Relaxed structures from a DFT study of 4H-SiC (P63mc) with Te on 2.78% of the C sites (1.3×10²¹ cm⁻³); periodic array of neutral dopants, site beside 4 Si (hexagonal), at the undoped r2SCAN lattice

They can include metastable forms, forms that only their symmetry keeps from distorting, and reference structures, such as a clean host or a free molecule. Many lattices were held, and may come from another functional.

A doped cell (35 C, 36 Si and 1 Te atoms), relaxed in r2SCAN on the undoped crystal's lattice:
72
Lattice="9.2335 0 0 -4.6167 7.9964 0 0 0 10.0772" pbc="T T T"
Si 4.617 2.666 0.023
Si -3.067 5.32 0.01
Si 3.067 5.32 0.01
C 1.614 2.672 1.836
C 7.619 2.672 1.836
C 0 5.402 1.842
C 3.115 0.007 1.887
C 6.119 0.007 1.887
Te 0 0.142 1.906
C 4.617 2.66 1.907
C 3.04 5.263 1.897
C 6.193 5.263 1.897
Si 3.081 1.784 2.522
Si 6.153 1.784 2.522
Si -1.44 4.399 2.537
Si 1.44 4.399 2.537
Si 4.617 4.432 2.532
Si 0 7.127 2.493
Si -2.773 6.904 2.644
Si 2.773 6.904 2.644
Si 0 2.472 2.744
C 3.073 1.779 4.421
C 6.161 1.779 4.421
C 4.617 4.446 4.428
C -1.548 4.457 4.432
C 1.548 4.457 4.432
C 0 7.113 4.396
C 0 1.824 4.499
C -3.041 7.087 4.474
C 3.041 7.087 4.474
Si 0 0.005 5.025
Si 4.617 2.666 5.04
Si 0 5.334 5.039
Si 3.104 0.008 5.054
Si 6.129 0.008 5.054
Si -1.552 2.693 5.072
Si 1.552 2.693 5.072
Si 3.075 5.312 5.07
Si 6.159 5.312 5.07
C -1.551 2.685 6.937
C 1.551 2.685 6.937
C 4.617 2.665 6.931
C 0 5.335 6.93
C 3.073 5.32 6.935
C 6.16 5.32 6.935
C -1.519 7.995 6.923
C 1.519 7.995 6.923
C 4.617 7.992 6.923
Si 1.574 0.908 7.5
Si 7.659 0.908 7.5
Si 4.617 6.178 7.519
Si 4.617 0.895 7.572
Si 0 3.56 7.565
Si 3.088 3.555 7.576
Si 6.146 3.555 7.576
Si -1.539 6.218 7.559
Si 1.539 6.218 7.559
C 1.577 0.902 9.368
C 7.656 0.902 9.368
C -1.546 6.219 9.445
C 1.546 6.219 9.445
C 4.617 6.169 9.398
C 4.617 0.889 9.463
C 0 3.555 9.455
C 3.087 3.553 9.453
C 6.147 3.553 9.453
Si 4.617 7.988 9.635
Si 1.551 2.668 10.063
Si 7.683 2.668 10.063
Si 0 5.347 10.071
Si -1.535 7.988 10.07
Si 1.535 7.988 10.07

A doped cell (35 C, 36 Si and 1 Te atoms), relaxed in r2SCAN on the undoped crystal's lattice:
72
Lattice="9.2335 0 0 -4.6167 7.9964 0 0 0 10.0772" pbc="T T T"
Si 3.078 0.001 0.002
Si 1.54 2.665 0.002
Si 4.616 2.665 0.002
C 0.036 0.021 1.813
C 6.12 0.021 1.813
C 3.078 5.29 1.813
C 3.078 0.001 1.882
C -1.539 2.667 1.886
C 1.54 2.665 1.882
C 4.616 2.665 1.882
C -3.077 5.33 1.886
C -0.001 5.33 1.886
Si 3.078 7.108 2.123
Si 0.003 1.785 2.508
Si 3.078 1.777 2.513
Si 6.152 1.785 2.508
Si -1.539 4.442 2.524
Si 1.534 4.436 2.508
Si 4.622 4.436 2.508
Si -3.069 7.107 2.508
Si -0.008 7.107 2.508
C 0.013 1.831 4.399
C 3.078 1.777 4.393
C 6.143 1.831 4.399
C -1.539 4.442 4.413
C 1.498 4.404 4.399
C 4.657 4.404 4.399
C -3.024 7.092 4.399
C -0.053 7.092 4.399
Te 3.078 7.108 4.472
Si -1.539 2.675 5.043
Si -3.07 5.326 5.043
Si -0.008 5.326 5.043
Si 3.078 0.021 5.056
Si 1.557 2.655 5.056
Si 4.599 2.655 5.056
Si 0.409 0.236 5.219
Si 5.746 0.236 5.219
Si 3.078 4.858 5.219
C -1.539 2.668 6.923
C 1.532 2.669 6.945
C 4.623 2.669 6.945
C -3.075 5.329 6.923
C -0.003 5.329 6.923
C -1.539 7.989 6.945
C 0.027 0.016 7.007
C 6.129 0.016 7.007
C 3.078 5.3 7.007
Si 1.568 0.905 7.579
Si 4.587 0.905 7.579
Si 7.695 0.902 7.562
Si 3.078 3.52 7.579
Si 0.002 3.553 7.559
Si 6.154 3.553 7.559
Si -1.539 6.222 7.559
Si 1.527 6.213 7.562
Si 4.628 6.213 7.562
C 7.695 0.896 9.445
C 1.532 6.216 9.445
C 4.623 6.216 9.445
C 1.564 0.903 9.453
C 4.591 0.903 9.453
C 3.078 3.525 9.453
C 0 3.554 9.453
C 6.155 3.554 9.453
C -1.539 6.22 9.453
Si 0.03 0.017 10.014
Si 6.125 0.017 10.014
Si 3.078 5.296 10.014
Si -1.539 2.67 10.073
Si -3.074 5.329 10.073
Si -0.004 5.329 10.073

A doped cell (35 C, 36 Si and 1 Te atoms), relaxed in r2SCAN on the undoped crystal's lattice:
72
Lattice="9.2335 0 0 -4.6167 7.9964 0 0 0 10.0772" pbc="T T T"
Si 1.542 2.657 -0.001
Si 4.625 2.671 0.006
Si -0.003 5.33 0.006
C 0.035 0.021 1.797
C 6.118 0.019 1.819
C 3.075 5.289 1.819
C 3.078 0.005 1.881
C 1.543 2.664 1.881
C 4.622 2.669 1.878
C 7.69 2.668 1.881
C 0.002 5.333 1.9
C 6.155 5.327 1.881
Si 3.075 7.107 2.122
Si 0.001 1.786 2.501
Si 3.085 1.782 2.511
Si 6.151 1.784 2.505
Si -1.542 4.442 2.525
Si 1.535 4.429 2.523
Si 4.62 4.436 2.505
Si -3.071 7.106 2.501
Si -0.014 7.112 2.523
C -0.015 1.841 4.37
C 3.121 1.802 4.383
C 6.135 1.815 4.41
C -1.545 4.44 4.414
C 1.505 4.379 4.418
C 4.638 4.407 4.41
C -3.03 7.065 4.37
C -0.071 7.111 4.418
Te 3.195 7.176 4.464
Si -1.532 2.672 5.039
Si 4.621 2.669 5.034
Si -3.07 5.336 5.039
Si -0.01 5.326 5.043
Si 3.006 0.053 5.079
Si 1.548 2.575 5.08
Si 5.824 0.169 5.175
Si 3.057 4.959 5.175
Si 0.584 0.339 5.296
C -1.533 2.669 6.924
C 4.617 2.666 6.93
C -3.073 5.335 6.923
C -0.005 5.329 6.925
C -0.001 0.001 7.029
C 6.12 0.023 6.99
C 1.546 2.709 6.967
C 3.079 5.29 6.99
C -1.499 7.982 6.966
Si 1.578 0.912 7.515
Si 4.593 0.902 7.606
Si 7.695 0.901 7.562
Si 3.077 3.528 7.606
Si 0.008 3.562 7.567
Si 6.159 3.556 7.554
Si -1.529 6.224 7.567
Si 1.521 6.21 7.559
Si 4.627 6.215 7.562
C 1.568 0.906 9.43
C 7.69 0.898 9.446
C 6.157 3.555 9.444
C 1.536 6.218 9.445
C 4.622 6.212 9.446
C 4.598 0.909 9.464
C 3.086 3.529 9.464
C 0 3.556 9.461
C -1.538 6.22 9.461
Si 0.038 0.023 10
Si 6.129 0.019 10.022
Si 3.081 5.299 10.022
Si 3.071 0.008 10.076
Si -1.542 2.671 10.073
Si -3.075 5.327 10.073
